Relaxed structures from a DFT study of the aqueous cleavage of the Si-N bond of Si(OSiH3)2(NH2)-NHSiH3 (a cluster model of silicon oxynitride) by water; 3 further explicit waters

They can include metastable forms and fragments. Learned potentials proposed many of the starting structures.

The reactants' complex (20 H, 2 N, 6 O and 4 Si atoms, singlet), relaxed in B3LYP-D4 in a continuum of water:
32
pbc="F F F"
N 1.656 -1.221 1.214
Si 0.045 -1.166 0.626
O -0.623 0.124 1.382
Si -1.798 1.271 1.306
O -0.865 -2.482 0.977
Si -2.005 -3.161 1.946
N 0.018 -1.076 -1.07
Si -1.038 -1.937 -2.137
O 1.672 1.089 -2.388
O 1.491 3.263 0.779
O 0.183 3.255 -1.631
O 2.952 1.066 0.086
H 2.233 -2.005 0.904
H 1.787 -1.09 2.218
H -1.335 2.455 2.066
H -3.049 0.752 1.909
H -2.054 1.651 -0.105
H -1.358 -3.774 3.131
H -2.708 -4.207 1.168
H -2.975 -2.132 2.393
H 0.63 -0.388 -1.523
H -2.463 -1.795 -1.74
H -0.741 -3.393 -2.184
H -0.859 -1.373 -3.498
H 2.107 1.229 -3.242
H 1.113 1.891 -2.231
H 0.98 3.095 1.584
H 2.03 2.442 0.629
H 0.553 3.3 -0.714
H -0.748 3.007 -1.518
H 2.622 1.043 -0.841
H 2.546 0.265 0.504

The products' complex (20 H, 2 N, 6 O and 4 Si atoms, singlet), relaxed in B3LYP-D4 in a continuum of water:
32
pbc="F F F"
N -2.094 0.347 0.472
Si -0.366 -0.437 1.115
O -1.103 -0.478 2.617
Si -0.569 -1.042 4.068
O 1.078 -1.213 1.683
Si 2.663 -0.833 1.685
N -0.051 -0.703 -2.799
Si 1.579 -0.12 -2.988
O 0.441 0.932 0.649
O -1.911 1.321 -2.491
O -0.678 3.005 -0.757
O -0.717 -1.665 0.019
H -2.119 0.568 -0.531
H -2.862 -0.305 0.65
H -1.647 -0.762 5.049
H -0.329 -2.506 4.042
H 0.664 -0.351 4.52
H 3.401 -1.954 2.325
H 3.2 -0.656 0.309
H 2.953 0.404 2.457
H -1.243 0.61 -2.717
H 2.63 -1.125 -2.67
H 1.775 1.046 -2.096
H 1.739 0.295 -4.403
H 0.043 3.491 -1.183
H -0.008 1.67 0.174
H -0.281 -1.111 -1.884
H -2.315 1.589 -3.33
H -1.118 2.499 -1.486
H -0.062 -2.378 0.056
H -0.368 -1.349 -3.525
H -2.327 1.21 0.971

An intermediate (20 H, 2 N, 6 O and 4 Si atoms, singlet), relaxed in B3LYP-D4 in a continuum of water:
32
pbc="F F F"
N -1.745 -0.011 1.193
Si -0.081 0.654 0.252
O 1.375 1.25 -0.488
Si 1.96 1.34 -2.006
O -0.441 2.125 0.971
Si 0.349 3.568 0.929
N 0.832 -0.548 1.139
Si 2.563 -0.468 1.305
O -0.785 0.314 -1.215
O -2.236 -2.891 0.184
O -3.212 -0.987 -1.504
O 0.414 -2.919 -0.48
H -2.569 0.518 0.896
H -1.957 -1.005 1.033
H 1.144 2.234 -2.87
H 2.037 0.007 -2.661
H 3.335 1.898 -1.935
H -0.469 4.518 1.726
H 1.697 3.485 1.541
H 0.47 4.102 -0.45
H 0.371 -1.041 1.903
H 2.923 -1.508 2.309
H 3.078 0.828 1.809
H 3.273 -0.805 0.047
H -3.295 -1.301 -2.417
H -2.968 -1.785 -0.974
H 0.619 -2.082 0.003
H -2.595 -3.778 0.335
H -1.669 -0.112 -1.281
H 0.547 -2.704 -1.416
H -1.291 -3.018 -0.085
H -1.673 0.123 2.205

An intermediate (20 H, 2 N, 6 O and 4 Si atoms, singlet), relaxed in B3LYP-D4 in a continuum of water:
32
pbc="F F F"
N -1.159 1.066 -1.092
Si 0.219 0.326 -0.323
O 0.51 1.551 0.839
Si -0.007 2.831 1.695
O -0.176 -0.877 0.766
Si -0.055 -0.978 2.399
N 1.831 0.365 -0.932
Si 3.09 1.369 -0.311
O -3.375 -0.103 0.135
O -0.096 -1.172 -1.745
O -2.527 -2.265 -1.32
O 1.744 -3.125 -1.33
H -1.357 0.803 -2.055
H -1.224 2.08 -1.015
H 0.294 4.099 0.978
H -1.474 2.772 1.928
H 0.683 2.858 3.009
H -0.521 -2.329 2.793
H 1.348 -0.803 2.853
H -0.903 0.033 3.08
H 2.082 -0.224 -1.723
H 4.307 1.064 -1.113
H 3.418 1.105 1.114
H 2.823 2.825 -0.443
H 1.372 -3.863 -0.823
H -2.965 -1.54 -0.806
H 0.55 -1.912 -1.608
H -4.179 0.338 -0.178
H -0.994 -1.591 -1.636
H -3.062 -2.37 -2.121
H -2.618 0.412 -0.268
H 2.419 -2.744 -0.744

An intermediate (20 H, 2 N, 6 O and 4 Si atoms, singlet), relaxed in B3LYP-D4 in a continuum of water:
32
pbc="F F F"
N -2.332 0.655 -0.456
Si -0.424 0.195 -0.294
O -0.634 -1.05 -1.367
Si -1.087 -2.618 -1.522
O -0.048 1.627 -1.019
Si 0.638 3.109 -0.942
N 1.596 -0.279 -0.3
Si 2.349 -0.649 -1.88
O -0.491 -0.003 1.287
O 1.04 1.697 2.673
O 0.843 -2.125 2.15
O -2.629 0.173 2.824
H -2.557 1.494 0.086
H -2.945 -0.087 -0.106
H -2.503 -2.785 -1.106
H -0.232 -3.49 -0.68
H -0.94 -3.002 -2.945
H 2.062 2.994 -0.537
H -0.078 3.963 0.037
H 0.561 3.726 -2.287
H 2.092 0.477 0.186
H 1.824 0.295 -2.886
H 2.015 -2.046 -2.22
H 3.818 -0.494 -1.762
H 1.946 1.512 2.387
H 0.284 -1.344 1.868
H 1.678 -1.083 0.337
H 0.479 1.05 2.16
H 0.402 -2.897 1.766
H -2.303 0.033 3.725
H -1.813 0.107 2.243
H -2.612 0.843 -1.423

A reactant or product on its own (9 H, 1 N, 3 O and 3 Si atoms, singlet), relaxed in B3LYP-D4 in a continuum of water:
16
pbc="F F F"
N -1.562 -0.182 1.983
Si -0.235 -0.002 0.95
O 1.17 0.014 1.802
O -0.016 -1.211 -0.128
Si 1.073 -2.055 -1.029
O -0.462 1.382 0.118
Si -0.349 2.139 -1.34
H -2.495 0.07 1.664
H -1.597 -0.954 2.646
H 1.251 0.626 2.548
H 2.145 -1.153 -1.516
H 0.355 -2.646 -2.181
H 1.674 -3.135 -0.209
H 0.732 3.152 -1.278
H -1.639 2.807 -1.628
H -0.045 1.151 -2.403
